Relaxed structures from a DFT study of CH3 adsorbed on Ru(0001) precovered with 13.8 O per nm²

They can include metastable forms and reference structures, such as a clean host or a free molecule. Learned potentials proposed many of the starting structures, and made any amorphous part.

A slab (CH3O14Ru64), relaxed in rev-vdW-DF2 with the first 32 atoms held:
82
Lattice="10.8425 0 0 -5.4212 9.3898 0 0 0 22.5" pbc="T T F"
Ru 0 1.565 6
Ru 2.711 1.565 6
Ru 5.421 1.565 6
Ru 8.132 1.565 6
Ru -1.355 3.912 6
Ru 1.355 3.912 6
Ru 4.066 3.912 6
Ru 6.777 3.912 6
Ru -2.711 6.26 6
Ru 0 6.26 6
Ru 2.711 6.26 6
Ru 5.421 6.26 6
Ru -4.066 8.607 6
Ru -1.355 8.607 6
Ru 1.355 8.607 6
Ru 4.066 8.607 6
Ru 1.355 0.783 8.138
Ru 4.066 0.783 8.138
Ru 6.777 0.783 8.138
Ru 9.487 0.783 8.138
Ru 0 3.13 8.138
Ru 2.711 3.13 8.138
Ru 5.421 3.13 8.138
Ru 8.132 3.13 8.138
Ru -1.355 5.477 8.138
Ru 1.355 5.477 8.138
Ru 4.066 5.477 8.138
Ru 6.777 5.477 8.138
Ru -2.711 7.825 8.138
Ru 0 7.825 8.138
Ru 2.711 7.825 8.138
Ru 5.421 7.825 8.138
Ru 1.345 3.918 10.227
Ru -2.725 6.268 10.238
Ru -0.012 1.565 10.256
Ru 2.712 1.563 10.265
Ru 5.421 1.565 10.275
Ru 8.138 1.559 10.252
Ru -1.363 3.941 10.306
Ru 4.068 3.912 10.265
Ru 6.772 3.925 10.258
Ru -0.029 6.252 10.306
Ru 2.705 6.27 10.256
Ru 5.414 6.263 10.264
Ru -4.072 8.612 10.264
Ru -1.368 8.605 10.259
Ru 1.363 8.605 10.252
Ru 4.055 8.614 10.274
Ru 8.169 3.139 12.411
Ru -0.015 3.169 12.392
Ru 1.313 5.47 12.392
Ru 6.783 5.461 12.446
Ru -2.693 7.828 12.446
Ru 0.011 7.788 12.411
Ru 1.354 0.79 12.481
Ru 4.076 0.764 12.482
Ru 6.795 0.772 12.492
Ru 9.488 0.82 12.471
Ru 2.737 3.115 12.462
Ru 5.442 3.13 12.482
Ru 4.058 5.474 12.481
Ru 2.679 7.805 12.47
Ru 5.418 7.827 12.479
Ru -1.271 5.428 12.576
O 1.339 3.922 13.628
O -2.714 6.262 13.627
O 2.714 1.556 13.688
O 5.436 1.557 13.682
O 8.17 1.631 13.692
O -0.021 1.651 13.669
O 4.075 3.914 13.688
O 6.861 3.912 13.67
O 2.626 6.235 13.669
O 5.43 6.256 13.678
O -1.313 8.534 13.67
O 1.317 8.541 13.692
O -4.058 8.602 13.678
O 4.046 8.618 13.667
C -0.855 5.18 14.722
H 0.062 4.647 14.97
H -1.74 4.649 15.094
H -0.835 6.209 15.099

A slab (CH3O14Ru64), relaxed in rev-vdW-DF2 with the first 32 atoms held:
82
Lattice="10.8425 0 0 -5.4212 9.3898 0 0 0 22.5" pbc="T T F"
Ru 0 1.565 6
Ru 2.711 1.565 6
Ru 5.421 1.565 6
Ru 8.132 1.565 6
Ru -1.355 3.912 6
Ru 1.355 3.912 6
Ru 4.066 3.912 6
Ru 6.777 3.912 6
Ru -2.711 6.26 6
Ru 0 6.26 6
Ru 2.711 6.26 6
Ru 5.421 6.26 6
Ru -4.066 8.607 6
Ru -1.355 8.607 6
Ru 1.355 8.607 6
Ru 4.066 8.607 6
Ru 1.355 0.783 8.138
Ru 4.066 0.783 8.138
Ru 6.777 0.783 8.138
Ru 9.487 0.783 8.138
Ru 0 3.13 8.138
Ru 2.711 3.13 8.138
Ru 5.421 3.13 8.138
Ru 8.132 3.13 8.138
Ru -1.355 5.477 8.138
Ru 1.355 5.477 8.138
Ru 4.066 5.477 8.138
Ru 6.777 5.477 8.138
Ru -2.711 7.825 8.138
Ru 0 7.825 8.138
Ru 2.711 7.825 8.138
Ru 5.421 7.825 8.138
Ru -0.009 1.557 10.247
Ru 1.354 3.919 10.234
Ru -2.711 6.269 10.248
Ru -0.014 6.281 10.235
Ru 2.705 1.574 10.271
Ru 5.416 1.57 10.268
Ru 8.134 1.556 10.253
Ru 4.058 3.913 10.251
Ru 6.768 3.932 10.257
Ru -1.361 3.97 10.345
Ru 2.699 6.263 10.298
Ru 5.425 6.268 10.254
Ru -4.076 8.615 10.27
Ru -1.353 8.603 10.267
Ru 1.343 8.615 10.256
Ru 4.07 8.616 10.256
Ru -0.011 3.122 12.387
Ru 8.137 3.135 12.396
Ru 1.349 5.49 12.391
Ru 4.022 5.496 12.41
Ru 2.707 7.785 12.408
Ru 1.346 0.784 12.483
Ru 4.066 0.779 12.477
Ru 6.782 0.776 12.491
Ru 9.491 0.816 12.469
Ru 5.409 3.131 12.485
Ru 2.709 3.164 12.457
Ru 6.799 5.469 12.479
Ru -2.703 7.818 12.477
Ru 0.02 7.808 12.468
Ru 5.39 7.812 12.461
Ru -1.353 5.323 12.739
O 1.332 3.957 13.64
O -0.013 1.615 13.69
O 2.707 1.589 13.669
O 5.414 1.558 13.695
O 8.154 1.618 13.673
O 6.808 3.896 13.669
O 4.027 3.984 13.68
O 5.353 6.244 13.657
O -2.751 6.309 13.734
O 0.108 6.284 13.71
O 1.404 8.545 13.68
O -4.089 8.594 13.674
O -1.34 8.594 13.678
O 4.019 8.573 13.659
H -1.238 3.279 14.798
C -1.36 4.363 14.755
H -2.323 4.667 15.173
H -0.521 4.87 15.24

A slab (CH3O14Ru64), relaxed in rev-vdW-DF2 with the first 32 atoms held:
82
Lattice="10.8425 0 0 -5.4212 9.3898 0 0 0 22.5" pbc="T T F"
Ru 0 1.565 6
Ru 2.711 1.565 6
Ru 5.421 1.565 6
Ru 8.132 1.565 6
Ru -1.355 3.912 6
Ru 1.355 3.912 6
Ru 4.066 3.912 6
Ru 6.777 3.912 6
Ru -2.711 6.26 6
Ru 0 6.26 6
Ru 2.711 6.26 6
Ru 5.421 6.26 6
Ru -4.066 8.607 6
Ru -1.355 8.607 6
Ru 1.355 8.607 6
Ru 4.066 8.607 6
Ru 1.355 0.783 8.138
Ru 4.066 0.783 8.138
Ru 6.777 0.783 8.138
Ru 9.487 0.783 8.138
Ru 0 3.13 8.138
Ru 2.711 3.13 8.138
Ru 5.421 3.13 8.138
Ru 8.132 3.13 8.138
Ru -1.355 5.477 8.138
Ru 1.355 5.477 8.138
Ru 4.066 5.477 8.138
Ru 6.777 5.477 8.138
Ru -2.711 7.825 8.138
Ru 0 7.825 8.138
Ru 2.711 7.825 8.138
Ru 5.421 7.825 8.138
Ru 2.706 1.564 10.249
Ru 4.065 3.925 10.244
Ru 6.764 3.936 10.243
Ru -0.018 6.27 10.243
Ru -0.008 1.562 10.256
Ru 5.413 1.57 10.274
Ru 8.133 1.554 10.25
Ru 1.35 3.93 10.263
Ru -1.366 3.97 10.305
Ru -2.705 6.271 10.252
Ru 2.709 6.265 10.255
Ru 5.418 6.264 10.271
Ru -4.073 8.616 10.272
Ru -1.357 8.605 10.265
Ru 1.352 8.611 10.273
Ru 4.065 8.618 10.27
Ru 0.022 3.153 12.339
Ru 8.12 3.144 12.371
Ru 2.684 3.164 12.397
Ru 1.317 5.419 12.411
Ru 1.353 0.814 12.465
Ru 4.056 0.782 12.481
Ru 6.781 0.782 12.477
Ru 9.495 0.82 12.474
Ru 5.413 3.139 12.483
Ru 4.04 5.458 12.458
Ru 6.811 5.465 12.47
Ru -2.704 7.82 12.489
Ru -0.001 7.822 12.491
Ru 2.716 7.832 12.483
Ru 5.417 7.839 12.48
Ru -1.317 5.31 12.68
O 2.657 6.198 13.647
O 2.676 1.644 13.662
O 5.417 1.567 13.676
O 8.154 1.634 13.658
O 0.014 1.704 13.662
O 3.995 3.909 13.678
O 6.819 3.905 13.678
O 5.414 6.243 13.653
O -2.717 6.27 13.713
O 0.074 6.251 13.71
O -4.07 8.629 13.682
O -1.363 8.602 13.701
O 1.364 8.608 13.692
O 4.073 8.631 13.694
C -1.169 4.303 14.673
H -1.792 3.42 14.825
H -0.114 4.092 14.88
H -1.521 5.144 15.279
